Relaxed structures: ZrPt7Ge2

In ZrPt7Ge2, one Pt atom in 21 (10-fold site) was replaced by Fe or Cu. All runs used one cell of 30 atoms, in which the atoms and the lattice relaxed.

ZrPt7Ge2 (Fmmm), relaxed in r2SCAN:
{"group": "Fmmm", "cell": {"a": 5.696, "b": 5.697, "c": 20.28}, "sites": [["Ge", "8i", 0, 0, 0.3254], ["Pt", "4b", 0, 0, 0.5], ["Pt", "8f", 0.25, 0.25, 0.25], ["Pt", "16j", 0.25, 0.25, 0.0991], ["Zr", "4a", 0, 0, 0]]}

ZrPt7Ge2 (Fmmm), relaxed in PBEsol:
{"group": "Fmmm", "cell": {"a": 5.667, "b": 5.668, "c": 20.186}, "sites": [["Ge", "8i", 0, 0, 0.3255], ["Pt", "4b", 0, 0, 0.5], ["Pt", "8f", 0.25, 0.25, 0.25], ["Pt", "16j", 0.25, 0.25, 0.0987], ["Zr", "4a", 0, 0, 0]]}

Fe substituting for Pt (10-fold site) in ZrPt7Ge2 (Fmmm), 1 in 21, spin-polarized, relaxed in r2SCAN:
{"group": "F222", "cell": {"a": 5.694, "b": 17.034, "c": 20.294}, "sites": [["Fe", "4b", 0, 0, 0.5], ["Ge", "8h", 0.25, 0.25, 0.0743], ["Ge", "16k", 0.2496, 0.0817, 0.9243], ["Pt", "4a", 0, 0, 0], ["Pt", "4c", 0.25, 0.25, 0.25], ["Pt", "8f", 0, 0.1634, 0.5], ["Pt", "8f", 0, 0.1663, 0], ["Pt", "8g", 0, 0, 0.1525], ["Pt", "8g", 0, 0, 0.3493], ["Pt", "8i", 0.25, 0.0835, 0.75], ["Pt", "16k", 0.0011, 0.1668, 0.3492], ["Pt", "16k", 0.0015, 0.1666, 0.8498], ["Zr", "4d", 0.25, 0.25, 0.75], ["Zr", "8i", 0.25, 0.084, 0.25]]}

Fe substituting for Pt (10-fold site) in ZrPt7Ge2 (Fmmm), 1 in 21, spin-polarized, relaxed in PBEsol:
{"group": "F222", "cell": {"a": 5.668, "b": 17.013, "c": 19.986}, "sites": [["Fe", "4a", 0, 0, 0], ["Ge", "8h", 0.25, 0.25, 0.5751], ["Ge", "16k", 0.2403, 0.0797, 0.073], ["Pt", "4b", 0, 0, 0.5], ["Pt", "4d", 0.25, 0.25, 0.75], ["Pt", "8f", 0, 0.1658, 0.5], ["Pt", "8f", 0, 0.1662, 0], ["Pt", "8g", 0, 0, 0.1512], ["Pt", "8g", 0, 0, 0.3488], ["Pt", "8i", 0.25, 0.0834, 0.25], ["Pt", "16k", 0.0006, 0.1667, 0.8492], ["Pt", "16k", 0.0035, 0.1658, 0.3505], ["Zr", "4c", 0.25, 0.25, 0.25], ["Zr", "8i", 0.25, 0.0839, 0.75]]}

Cu substituting for Pt (10-fold site) in ZrPt7Ge2 (Fmmm), 1 in 21, relaxed in r2SCAN:
{"group": "F222", "cell": {"a": 5.675, "b": 17.006, "c": 20.385}, "sites": [["Cu", "4a", 0, 0, 0], ["Ge", "8h", 0.25, 0.25, 0.5747], ["Ge", "16k", 0.2498, 0.0824, 0.076], ["Pt", "4b", 0, 0, 0.5], ["Pt", "4d", 0.25, 0.25, 0.75], ["Pt", "8f", 0, 0.1634, 0], ["Pt", "8f", 0, 0.166, 0.5], ["Pt", "8g", 0, 0, 0.151], ["Pt", "8g", 0, 0, 0.3483], ["Pt", "8i", 0.25, 0.0834, 0.25], ["Pt", "16k", 0.001, 0.1669, 0.3494], ["Pt", "16k", 0.001, 0.1666, 0.8492], ["Zr", "4c", 0.25, 0.25, 0.25], ["Zr", "8i", 0.25, 0.0839, 0.75]]}

Cu substituting for Pt (10-fold site) in ZrPt7Ge2 (Fmmm), 1 in 21, relaxed in PBEsol:
{"group": "F222", "cell": {"a": 5.645, "b": 16.917, "c": 20.3}, "sites": [["Cu", "4a", 0, 0, 0], ["Ge", "8h", 0.25, 0.25, 0.5748], ["Ge", "16k", 0.2488, 0.0821, 0.076], ["Pt", "4b", 0, 0, 0.5], ["Pt", "4d", 0.25, 0.25, 0.75], ["Pt", "8f", 0, 0.1636, 0], ["Pt", "8f", 0, 0.1659, 0.5], ["Pt", "8g", 0, 0, 0.1518], ["Pt", "8g", 0, 0, 0.3479], ["Pt", "8i", 0.25, 0.0835, 0.25], ["Pt", "16k", 0.0009, 0.1666, 0.8489], ["Pt", "16k", 0.0011, 0.1668, 0.3491], ["Zr", "4c", 0.25, 0.25, 0.25], ["Zr", "8i", 0.25, 0.084, 0.75]]}
